Relaxed structures: InAs/In0.1875Al0.8125As0.6875Sb0.3125 on InP(001)

Each layer is strained to the substrate's lattice, and an alloy is one quasirandom cell.

A superlattice of the two layers (Al20As42In28Sb6), relaxed in r2SCAN:
96
Lattice="8.3226 0 0 0 8.3226 0 0 0 36.6191" pbc="T T T"
In 0.005 0.013 0.707
In 4.165 0.023 0.683
In 4.137 4.148 0.78
In 0.031 4.161 0.768
As 2.091 0.012 2.295
As 6.239 0.01 2.29
As 6.248 4.158 2.323
As 2.081 4.157 2.376
In 2.082 2.062 3.927
In 6.245 2.076 3.906
In 2.086 6.268 3.912
In 6.242 6.253 3.893
As 4.169 2.077 5.504
As 8.319 2.075 5.503
As 4.169 6.25 5.496
As 8.32 6.251 5.49
In 4.165 0 7.093
In 0 4.166 7.081
In 4.162 4.165 7.086
In 8.321 8.321 7.089
As 2.078 -0.001 8.676
As 6.245 -0.001 8.676
As 2.079 4.163 8.678
As 6.244 4.163 8.678
In 2.075 2.078 10.268
In 6.245 2.076 10.264
In 2.076 6.245 10.27
In 6.244 6.248 10.265
As 4.163 2.061 11.847
As 4.164 6.26 11.85
As 8.318 2.073 11.864
As 8.318 6.251 11.863
In 4.174 4.16 13.4
In 8.304 4.163 13.441
In 4.159 0 13.47
In 8.32 -0.001 13.471
As 2.098 4.163 14.971
As 6.218 4.16 15.026
As 6.239 -0.001 15.073
As 2.078 8.322 15.068
In 2.096 2.128 16.599
In 6.217 2.099 16.642
In 2.1 6.195 16.604
In 6.214 6.222 16.643
As 0.016 2.207 18.179
As 0.013 6.108 18.185
As 4.134 2.099 18.257
As 4.136 6.226 18.269
Al 4.064 0.006 19.584
In 0.082 8.322 19.588
Al 0.009 4.153 19.681
Al 4.148 4.156 19.652
As 6.218 4.145 21.056
As 2.102 4.152 21.072
As 2.18 0.005 21.15
Sb 6.15 0.015 21.165
Al 2.125 2.093 22.501
Al 6.215 6.111 22.547
Al 2.118 6.225 22.472
Al 6.206 2.213 22.608
As 0.021 6.147 23.808
As 0.036 2.174 23.855
As 4.149 6.23 23.926
As 4.129 2.085 24.01
Al 0.091 4.18 25.277
Al 4.065 4.199 25.321
In 8.305 8.304 25.342
Al 4.166 8.273 25.388
As 2.067 4.287 26.717
Sb 6.247 4.174 26.814
As 2.158 8.204 26.824
As 6.156 8.279 26.903
In 2.122 2.125 28.197
Al 6.198 1.985 28.3
Al 2.019 6.2 28.277
Al 6.312 6.303 28.402
As 0.043 6.142 29.781
Sb 8.271 2.168 29.871
Sb 4.122 6.225 29.903
Sb 4.208 2.095 30.006
Al 0 4.28 31.445
In 0.109 8.211 31.395
Al 4.032 8.293 31.52
Al 4.173 4.197 31.587
As 2.053 4.195 32.909
As 6.282 4.215 32.928
Sb 6.186 8.299 33.008
As 2.137 8.308 33.054
Al 2.073 2.125 34.336
Al 6.266 2.213 34.399
Al 2.093 6.214 34.383
Al 6.245 6.135 34.477
As 0.024 2.118 35.738
As 4.153 2.138 35.711
As 0.03 6.219 35.766
As 4.144 6.198 35.777
